Relaxed surfaces of Lu2WO6 (P2/c)

Miller indices refer to the conventional cell with roughly a = 7.5 Å, b = 5.3 Å, c = 11.2 Å, beta = 104.6°. A slab's termination, or an adsorbate's site, needn't be the most stable one. Unless it was free, the lattice is the bulk crystal's, which may come from another functional.

A (112) slab (32 Lu, 96 O and 16 W atoms), relaxed in r2SCAN:
144
Lattice="9.1893 0 0 3.6817 14.9121 0 0 0 29.7307" pbc="T T F"
O 5.115 3.574 7.3
O 10.861 8.933 8.244
W 4.975 4.007 8.939
O 9.971 6.14 8.957
O 7.16 3.824 9.076
O 3.161 4.022 9.074
O 5.522 5.785 9.169
Lu 11.535 10.857 9.328
O 11.855 13.078 9.26
O 4.408 11.085 9.496
O 7.158 13.322 9.466
Lu 7.866 5.735 9.554
W 10.514 7.824 9.619
O 6.911 0.273 9.849
O 4.668 8.582 9.893
Lu 5.048 13.172 9.875
Lu 4.289 0.294 10.125
O 5.184 2.405 10.056
O 7.006 10.117 10.113
Lu 7.544 2.262 10.344
O 8.799 7.909 10.283
O 2.031 0.439 10.476
O 2.649 6.876 10.504
O 11.008 9.343 10.723
Lu 2.052 4.783 10.779
W 5.349 9.96 10.784
W 11.053 13.723 10.903
Lu 8.005 11.906 11.039
O 10.507 11.86 11.033
Lu 4.821 6.759 11.148
O 8.869 4.601 11.168
O 9.059 13.801 11.271
O 4.158 4.769 11.389
O 5.894 11.954 11.443
O 6.972 6.227 11.462
O 3.605 13.461 11.532
O 9.256 1.507 11.733
O 2.305 2.962 12.144
O 3.888 0.972 12.192
W 1.801 1.127 12.203
O 6.947 2.985 12.18
O 5.976 8.686 12.156
O 4.039 10.369 12.241
Lu 8.087 8.116 12.348
Lu 4.761 3.061 12.446
O 8.619 10.241 12.429
O 10.92 14.817 12.529
W 7.706 4.873 12.756
Lu 11.021 10.206 12.774
O 10.275 8.066 12.891
O 1.754 5.591 12.97
O 3.955 7.151 13.203
Lu 4.707 12.368 13.188
O 5.542 14.454 13.178
O 7.934 12.449 13.277
Lu 8.87 14.481 13.408
O 6.018 4.782 13.518
O 8.815 3.811 13.732
O 8.189 6.357 13.725
Lu 8.048 1.65 13.777
O 11.8 12.134 13.844
W 2.237 7.094 13.947
O 1.211 1.71 14.127
Lu 5.087 8.885 14.208
O 5.79 1.599 14.257
Lu 1.8 3.826 14.305
O 5.996 10.926 14.326
W 8.028 10.859 14.255
O 3.913 3.254 14.482
O 2.901 8.972 14.514
O 7.547 8.972 14.453
O 9.772 10.456 14.683
O 9.952 13.437 15.047
O 3.953 0.009 15.217
O 2.941 5.727 15.248
O 8.496 0.009 15.278
Lu 5.053 5.155 15.426
O 4.539 12.967 15.404
Lu 1.767 0.096 15.523
O 10.253 7.382 15.473
W 11.696 13.034 15.476
O 5.642 7.271 15.604
W 4.616 1.887 15.784
O 7.925 11.759 15.886
O 7.853 2.624 16.005
O 7.228 5.17 15.999
Lu 7.994 7.331 15.954
O 10.024 4.199 16.213
Lu 10.854 9.412 16.323
O 2.898 1.83 16.527
O 11.79 11.444 16.454
Lu 5.828 11.525 16.543
O 4.993 9.439 16.553
O 5.767 0.915 16.84
O 5.099 3.39 16.76
W 8.336 4.108 16.974
Lu 8.703 13.687 16.956
O 8.805 9.076 17.202
Lu 2.092 5.92 17.285
O 11.105 13.652 17.302
Lu 7.956 0.865 17.383
W 5.052 7.854 17.528
O 2.965 8.009 17.538
O 6.496 13.524 17.489
O 0.877 0.295 17.574
O 4.548 6.019 17.587
O 9.095 5.996 17.551
O 6.786 7.474 17.998
O 6.93 10.432 18.199
O 9.071 2.754 18.269
O 2.695 4.212 18.341
O 4.641 11.939 18.288
O 10.665 10.092 18.46
Lu 2.032 2.222 18.583
O 7.174 4.38 18.563
O 9.218 12.033 18.698
Lu 11.719 11.988 18.692
W 8.671 10.17 18.828
W 5.186 13.933 18.947
Lu 4.801 4.198 18.952
O 8.716 14.55 19.007
O 4.205 2.105 19.227
O 4.822 8.542 19.255
O 7.243 1.072 19.448
Lu 8.498 6.719 19.386
Lu 2.564 8.687 19.606
O 3.529 13.776 19.618
O 1.669 6.576 19.675
O 2.185 0.399 19.837
O 9.132 8.708 19.881
Lu 5.486 10.721 19.856
W 5.529 1.157 20.112
Lu 8.176 3.246 20.177
O 6.126 12.808 20.234
O 3.377 10.571 20.264
Lu 8.19 13.036 20.403
O 7.869 10.815 20.471
O 1.332 3.196 20.562
O 3.692 4.959 20.657
O 8.882 5.157 20.655
O 6.071 2.841 20.774
W 1.878 4.974 20.792
O 5.182 0.048 21.487
O 1.739 5.408 22.431

A (10-1) slab (16 Lu, 48 O and 8 W atoms), relaxed in r2SCAN:
72
Lattice="5.2583 0 0 0 11.7977 0 0 0 28.8647" pbc="T T F"
O 4.038 9.978 6.894
O 3.107 3.067 7.71
O 0.085 0.34 8.508
Lu 1.956 4.488 8.508
W 4.181 10.649 8.457
O 2.898 0.199 8.646
O 2.941 6.485 8.701
O 0.281 6.016 9.07
Lu 4.098 2.079 9.189
O 0.372 9.77 9.305
Lu 1.457 7.906 9.449
O 3.037 9.614 9.701
O 0.781 3.293 9.949
O 3.487 4.334 9.987
Lu 1.512 11.499 10.132
W 4.073 6.055 10.217
O 2.708 1.696 10.893
O 5.164 7.654 10.93
O 2.606 7.12 11.125
O 0.202 1.092 11.158
W 1.256 2.719 11.681
O 4.528 5.441 11.928
Lu 3.646 8.996 11.859
O 2.463 10.975 12.087
O 1.78 4.441 12.175
O 5.147 10.47 12.417
Lu 3.965 0.729 12.707
Lu 0.964 6.604 12.751
O 5.043 2.782 12.853
O 1.842 8.757 13.169
O 2.355 2.186 13.293
Lu 3.572 4.219 13.529
O 4.515 7.858 13.6
W 1.298 10.47 13.659
O 0.201 0.272 14.292
O 2.529 6.145 14.333
O 2.73 11.462 14.531
O 5.057 5.537 14.573
W 3.96 7.136 15.206
Lu 1.686 1.59 15.336
O 0.743 9.749 15.264
O 2.904 3.623 15.572
O 3.416 8.85 15.695
O 0.215 3.027 16.012
Lu 4.295 11.003 16.113
Lu 1.294 5.08 16.158
O 0.111 7.137 16.448
O 3.478 1.368 16.69
O 2.795 6.631 16.778
O 0.73 0.367 16.937
Lu 1.612 8.611 17.006
W 4.003 3.09 17.184
O 5.056 4.717 17.706
O 2.652 10.487 17.739
O 0.094 9.952 17.934
O 2.55 4.113 17.972
W 1.185 11.552 18.647
Lu 3.746 6.108 18.733
O 1.771 1.475 18.877
O 4.477 2.516 18.916
O 2.221 7.993 19.164
Lu 3.802 9.701 19.416
O 4.886 7.836 19.559
Lu 1.161 3.73 19.676
O 4.977 11.59 19.795
O 2.36 5.61 20.218
O 2.317 11.121 20.163
Lu 3.302 1.321 20.356
O 5.174 5.469 20.357
W 1.077 6.957 20.408
O 2.151 2.742 21.155
O 1.221 7.629 21.97

A (113) slab (32 Lu, 96 O and 16 W atoms), relaxed in r2SCAN:
144
Lattice="9.1893 0 0 -2.4987 18.1496 0 0 0 26.409" pbc="T T F"
O 6.924 3.455 7.696
O 6.984 0.684 7.819
O 0.452 5.684 8.065
O 0.18 2.281 8.25
O 0.27 11.351 8.24
O 4.295 15.07 8.272
Lu 7.625 5.39 8.457
O 3.598 11.171 8.574
W 7.619 2.117 8.688
O -1.956 16.305 8.736
O 6.66 10.134 8.818
Lu 4.929 16.888 8.8
O 4.232 7.254 8.852
O 6.725 13.394 8.982
W 1.782 11.353 9.139
Lu 0.986 7.468 9.196
O 2.178 13.16 9.189
Lu 4.474 13.3 9.254
Lu 1.279 4.019 9.373
O 1.868 9.44 9.513
Lu 4.857 9.585 9.534
O 3.674 4.087 9.576
O 8.047 7.357 9.578
O 8.359 4.037 9.845
Lu -1.547 11.499 9.899
W -1.866 14.913 9.947
O 8.425 0.493 9.975
O 5.964 5.386 9.954
W 4.201 5.867 9.977
Lu 1.293 0.014 10.132
O 2.181 5.993 10.071
O 3.567 0.17 10.341
O 6.428 2.27 10.254
O 1.363 15.785 10.295
O 1.81 2.15 10.492
O -0.513 13.817 10.488
O 3.731 17.18 10.601
O 5.658 14.944 10.698
O 5.533 11.546 10.788
Lu 4.201 2.24 10.883
O 1.182 11.554 10.896
O 6.048 8.245 11.008
Lu 1.59 13.815 11.24
O -1.304 16.278 11.209
W 2.04 17.045 11.338
O 0.671 7.736 11.395
W 7.79 7.904 11.379
O 3.713 13.142 11.412
O 3.822 9.71 11.531
O -0.878 9.752 11.473
Lu 7.126 4.138 11.593
O 1.11 4.182 11.7
O 4.078 6.52 11.656
Lu 7.444 0.564 11.925
Lu 1.679 9.645 11.93
O 7.823 6.155 12.052
O 0.739 0.591 12.249
O 5.009 3.876 12.226
O 5.273 0.695 12.267
Lu 1.904 6.147 12.314
W 1.179 2.464 12.391
W 4.494 11.55 12.402
O 8.339 2.541 12.465
O 2.78 15.506 12.464
Lu 4.834 14.756 12.719
O 2.954 2.11 12.751
O -1.468 12.28 12.778
O 0.881 17.106 12.921
Lu 4.887 8.296 13.017
O 5.409 16.875 13.084
O 5.676 10.374 13.202
O 2.8 11.263 13.17
O 0.719 13.809 13.239
O 7.032 14.698 13.207
O 7.3 8.197 13.325
Lu -1.368 16.775 13.392
O 2.638 7.966 13.488
O 4.987 12.792 13.631
O 3.064 4.813 13.658
Lu -1.315 10.316 13.69
O 6.868 4.382 13.944
O 0.739 9.566 13.945
W 4.839 4.458 14.018
W -0.975 13.521 14.007
Lu 4.114 0.775 14.095
O 0.745 6.227 14.142
O 1.009 3.047 14.183
O 5.279 6.332 14.16
O 7.384 0.768 14.357
Lu 7.763 6.358 14.484
Lu 1.84 15.427 14.479
O 4.908 2.741 14.709
O 1.94 0.402 14.753
Lu 8.082 2.784 14.816
O 4.397 15.32 14.936
O -0.303 15.362 14.878
O -0.194 11.93 14.997
W 4.919 17.168 15.03
O 2.848 17.336 15.014
W 1.48 8.027 15.071
O 4.823 8.794 15.2
Lu 1.929 11.256 15.169
O 6.66 16.827 15.401
Lu 1.817 4.683 15.526
O 2.337 13.518 15.514
O 7.175 13.526 15.621
O 7.05 10.128 15.711
O -0.212 7.892 15.808
O 4.208 4.773 15.917
O 4.032 11.255 15.921
O 2.451 6.752 16.068
O 2.156 9.287 16.114
O -0.41 4.653 16.155
O 3.836 0.93 16.338
Lu 4.725 6.908 16.277
W 1.817 1.055 16.432
O 6.782 6.43 16.434
O 0.054 1.537 16.455
W 5.385 10.159 16.462
Lu 5.066 13.573 16.51
O 6.848 2.885 16.564
O 2.344 2.836 16.833
O 4.662 17.715 16.831
Lu -1.338 15.487 16.875
O 1.651 15.632 16.896
Lu 4.739 2.904 17.036
Lu -0.955 11.772 17.155
O 1.341 11.911 17.22
Lu 2.534 17.604 17.213
W 1.737 13.718 17.27
O 5.983 11.678 17.427
Lu 7.779 8.184 17.609
O 6.049 14.938 17.591
O -0.713 17.818 17.557
W 7.588 4.805 17.721
O 5.475 8.767 17.673
O -0.079 13.901 17.835
Lu 7.582 1.532 17.952
O -0.776 10.002 18.137
O 5.838 4.641 18.159
O 3.249 13.72 18.169
O 5.566 1.238 18.344
O 8.223 6.238 18.59
O 8.284 3.467 18.713

A (213) slab (40 Lu, 120 O and 20 W atoms), relaxed in r2SCAN with the first 90 atoms held:
180
Lattice="12.938 0 0 -1.7747 15.7973 0 0 0 28.8071" pbc="T T F"
O 10.798 14.392 11.937
O 0.837 4.56 12.041
O -0.626 6.59 11.989
O 5.543 1.239 12.173
Lu 3.076 4.098 12.164
O 6.902 7.193 12.224
O 6.87 9.786 12.219
O -0.284 12.372 12.174
Lu 9.305 3.973 12.282
Lu 1.859 11.825 12.326
O 11.448 3.425 12.435
O 4.293 6.011 12.39
O 4.261 8.604 12.385
Lu 8.087 11.699 12.444
O 5.621 14.558 12.436
O 11.789 9.207 12.62
O 10.326 11.238 12.568
O 0.366 1.406 12.672
O 10.791 0.274 12.791
O 3.171 13.557 12.866
Lu 8.587 0.514 12.99
O 5.243 3.519 13.073
O 9.271 8.171 13.083
O 4.134 11.266 13.163
W 12.367 5.053 13.299
Lu 0.66 8.115 13.27
W 5.064 12.979 13.273
W 1.826 0.588 13.435
Lu 6.229 5.452 13.438
W 7.46 8.514 13.409
O 2.755 2.301 13.545
O 10.556 5.396 13.625
O 1.646 10.048 13.635
Lu 11.241 13.053 13.718
O 3.718 0.01 13.842
O 9.036 13.293 13.917
O 6.524 12.161 14.036
O 9.501 2.329 14.14
O 8.038 4.359 14.088
Lu 11.74 1.868 14.264
O 2.628 4.963 14.323
O 2.596 7.556 14.318
O 8.38 10.141 14.273
O -0.506 14.806 14.272
Lu 5.03 1.742 14.382
Lu 10.523 9.594 14.426
O 7.173 1.195 14.534
O 0.019 3.781 14.489
O -0.013 6.374 14.484
Lu 3.813 9.469 14.544
O 1.346 12.328 14.535
O 7.515 6.977 14.719
O 6.052 9.007 14.667
O 7.255 14.973 14.771
O 4.742 13.841 14.89
O -1.103 11.327 14.965
Lu 2.538 14.081 15.089
O 0.969 1.288 15.172
O 4.997 5.94 15.182
O -0.14 9.036 15.262
W 8.093 2.822 15.398
Lu 9.324 5.885 15.37
W 0.789 10.749 15.373
Lu 1.955 3.221 15.537
W 3.186 6.283 15.508
W 8.715 14.155 15.534
O 11.419 0.07 15.644
O 6.282 3.166 15.724
O 10.31 7.818 15.735
Lu 6.966 10.822 15.817
O 10.607 13.576 15.941
O 4.762 11.062 16.016
O 2.249 9.931 16.135
O 5.227 0.099 16.239
O 3.764 2.129 16.187
O 11.292 2.732 16.422
O 11.26 5.325 16.417
O 4.105 7.911 16.373
O 8.158 12.576 16.371
Lu 5.691 15.434 16.363
Lu 6.248 7.364 16.525
Lu -1.018 15.309 16.481
O 8.683 1.55 16.588
O 8.651 4.143 16.583
Lu -0.461 7.238 16.643
O 10.01 10.097 16.634
O 1.124 14.762 16.633
O 3.241 4.746 16.818
O 1.778 6.777 16.766
O 2.981 12.742 16.87
O 10.87 4.731 7.397
O 2.764 14.127 7.692
O 2.171 11.553 8.33
O 8.81 5.92 8.673
O 4.811 12.549 8.887
W 10.467 5.2 8.982
W 3.033 13.048 8.98
O 11.447 6.729 9.473
Lu 2.067 9.845 9.594
O 10.411 14.891 9.637
O 6.681 2.204 9.655
O 12.384 4.329 9.65
Lu 8.884 1.77 9.824
O 3.896 8.812 9.852
O 11.318 12.044 9.944
O 9.825 3.676 9.955
O 5.271 6.768 10.066
O 3.971 14.545 10.17
O 11.022 1.218 10.327
Lu 0.596 5.993 10.331
Lu 7.371 6.174 10.267
O 10.49 9.539 10.349
O 1.593 13.558 10.337
Lu 5.952 13.869 10.268
O 2.764 5.673 10.414
Lu -0.636 13.872 10.535
O 7.267 15.589 10.507
O 4.295 3.122 10.613
O 3.066 11.235 10.728
Lu 12.445 2.624 10.837
O 0.365 10.301 10.766
W 3.787 7.203 11.028
W 9.301 15.122 11.047
O 8.387 13.477 11.106
W 5.939 2.759 11.2
O 1.809 7.866 11.151
Lu 4.871 10.268 11.241
W 11.554 10.746 11.16
O 6.858 4.45 11.343
O 9.25 5.965 11.281
Lu 10.568 7.637 11.398
O 5.952 12.201 11.564
Lu 2.613 15.18 11.612
O 8.156 2.205 11.743
O 0.421 15.685 11.72
O 7.397 9.131 17.064
O 0.419 11.449 17.087
Lu 11.165 11.954 17.195
O 7.827 14.932 17.243
Lu 4.985 3.699 17.409
O 6.303 5.371 17.526
O 8.695 6.887 17.464
W 3.999 0.59 17.647
Lu 10.682 1.068 17.567
W 9.614 8.577 17.607
O 0.806 3.47 17.656
O 5.391 13.656 17.701
W 11.766 4.133 17.78
W 4.477 12.011 17.76
O 2.25 1.035 18.041
Lu 3.108 8.713 17.97
O 12.487 0.101 18.079
O 11.258 8.214 18.194
O 6.511 11.545 18.3
Lu 1.476 13.262 18.272
O -0.149 5.664 18.393
O 5.063 1.797 18.458
Lu 8.182 5.162 18.54
Lu 2.019 5.343 18.476
O 4.531 10.118 18.48
Lu 7.826 13.264 18.539
O -0.753 13.575 18.47
O 9.808 12.588 18.638
O 10.282 4.568 18.741
O 5.728 7.66 18.852
O 2.46 15.089 18.864
O 11.657 2.524 18.955
Lu 6.669 9.566 18.983
Lu 0.548 1.491 19.213
O 3.169 7.008 19.157
O 8.872 9.132 19.152
O 3.367 12.243 19.17
O 4.106 4.607 19.334
W 5.086 6.136 19.825
W 10.745 14.086 19.827
O 8.968 14.584 19.92
O 6.743 5.417 20.134
O -1.331 15.58 20.477
O 11.014 13.007 21.115
O 4.683 6.605 21.41
